Relaxed surfaces of Pt5HgP (P4/mmm)

Miller indices refer to the conventional cell with roughly a = 3.9 Å, c = 7.2 Å. A slab's termination, or an adsorbate's site, needn't be the most stable one. Unless it was free, the lattice is the bulk crystal's, which may come from another functional.

A (001) slab (4 Hg, 4 P and 20 Pt atoms), relaxed in RPBE with the first 15 atoms held:
28
Lattice="5.6449 0 0 0 5.6449 0 0 0 28.7975" pbc="T T F"
P 0 0 6.407
Pt 1.482 1.482 7.317
Pt 4.162 1.482 7.317
Pt 1.482 4.162 7.317
Pt 4.162 4.162 7.317
Pt 0 0 9.504
Hg 2.822 0 9.504
Hg 0 2.822 9.504
Pt 2.822 2.822 9.504
Pt 1.411 1.411 11.716
Pt 4.234 1.411 11.716
Pt 1.411 4.234 11.716
Pt 4.234 4.234 11.716
P 0 0 13.149
P 2.822 2.822 13.149
Pt 1.411 1.411 14.579
Pt 4.234 1.411 14.579
Pt 1.411 4.234 14.579
Pt 4.234 4.234 14.579
Pt 2.822 2.822 16.735
Pt 0 0 16.802
Hg 2.822 0 16.801
Hg 0 2.822 16.801
Pt 1.341 1.341 18.981
Pt 4.304 1.341 18.981
Pt 1.341 4.304 18.981
Pt 4.304 4.304 18.981
P 2.822 2.822 19.891

A (001) slab with O added as an adsorbate (8 Hg, 1 O, 8 P and 40 Pt atoms), relaxed in RPBE with the first 30 atoms held:
57
Lattice="5.6449 5.6449 0 -5.6449 5.6449 0 0 0 28.7975" pbc="T T F"
P 0 0 6.407
P 0 5.645 6.407
Pt -1.482 1.482 7.317
Pt 1.482 1.482 7.317
Pt -4.162 4.162 7.317
Pt -1.482 4.162 7.317
Pt 1.482 4.162 7.317
Pt 4.162 4.162 7.317
Pt -1.482 7.127 7.317
Pt 1.482 7.127 7.317
Pt 0 0 9.504
Pt -2.822 2.822 9.504
Hg 0 2.822 9.504
Pt 2.822 2.822 9.504
Hg -2.822 5.645 9.504
Pt 0 5.645 9.504
Hg 2.822 5.645 9.504
Hg 0 8.467 9.504
Pt -1.411 1.411 11.716
Pt 1.411 1.411 11.716
Pt -4.234 4.234 11.716
Pt -1.411 4.234 11.716
Pt 1.411 4.234 11.716
Pt 4.234 4.234 11.716
Pt -1.411 7.056 11.716
Pt 1.411 7.056 11.716
P 0 0 13.149
P -2.822 2.822 13.149
P 2.822 2.822 13.149
P 0 5.645 13.149
Pt -1.414 1.414 14.586
Pt 1.41 1.41 14.577
Pt -4.231 4.231 14.585
Pt -1.414 4.231 14.585
Pt 1.41 4.235 14.577
Pt 4.235 4.235 14.577
Pt -1.41 7.055 14.577
Pt 1.414 7.059 14.585
Pt 2.822 2.823 16.722
Pt 0 0 16.795
Pt -2.823 2.823 16.764
Hg 0.007 2.823 16.806
Pt 0 5.645 16.795
Hg 2.822 5.638 16.806
Hg -2.823 5.652 16.805
Hg -0.007 8.468 16.805
Pt 1.305 1.308 18.98
Pt -1.403 1.403 18.961
Pt -4.243 4.243 18.96
Pt -1.403 4.243 18.961
Pt 1.306 4.339 18.98
Pt 4.337 4.34 18.98
Pt -1.307 6.952 18.98
Pt 1.402 7.048 18.961
P 2.822 2.823 19.737
P -2.823 2.823 20.169
O -2.824 2.824 21.668

A (001) slab (8 Hg, 8 P and 40 Pt atoms), relaxed in RPBE with the first 30 atoms held:
56
Lattice="5.6449 5.6449 0 -5.6449 5.6449 0 0 0 28.7975" pbc="T T F"
P 0 0 6.407
P 0 5.645 6.407
Pt -1.482 1.482 7.317
Pt 1.482 1.482 7.317
Pt -4.162 4.162 7.317
Pt -1.482 4.162 7.317
Pt 1.482 4.162 7.317
Pt 4.162 4.162 7.317
Pt -1.482 7.127 7.317
Pt 1.482 7.127 7.317
Pt 0 0 9.504
Pt -2.822 2.822 9.504
Hg 0 2.822 9.504
Pt 2.822 2.822 9.504
Hg -2.822 5.645 9.504
Pt 0 5.645 9.504
Hg 2.822 5.645 9.504
Hg 0 8.467 9.504
Pt -1.411 1.411 11.716
Pt 1.411 1.411 11.716
Pt -4.234 4.234 11.716
Pt -1.411 4.234 11.716
Pt 1.411 4.234 11.716
Pt 4.234 4.234 11.716
Pt -1.411 7.056 11.716
Pt 1.411 7.056 11.716
P 0 0 13.149
P -2.822 2.822 13.149
P 2.822 2.822 13.149
P 0 5.645 13.149
Pt -1.412 1.412 14.582
Pt 1.41 1.411 14.58
Pt -4.234 4.234 14.582
Pt -1.412 4.233 14.582
Pt 1.41 4.235 14.58
Pt 4.234 4.235 14.58
Pt -1.411 7.055 14.58
Pt 1.411 7.056 14.582
Pt -2.823 2.823 16.727
Pt 2.822 2.823 16.725
Pt 0 0 16.806
Hg 0.001 2.822 16.812
Hg -2.822 5.647 16.812
Pt 0 5.645 16.806
Hg 2.823 5.644 16.812
Hg -0.002 8.467 16.812
Pt -1.341 1.341 18.987
Pt -4.303 4.303 18.986
Pt -1.341 4.303 18.986
Pt 1.341 4.304 18.987
Pt -4.303 6.985 18.988
Pt -1.341 6.986 18.988
Pt 1.341 6.986 18.986
Pt -1.34 9.948 18.988
P -2.822 2.822 19.891
P 2.822 2.823 19.895
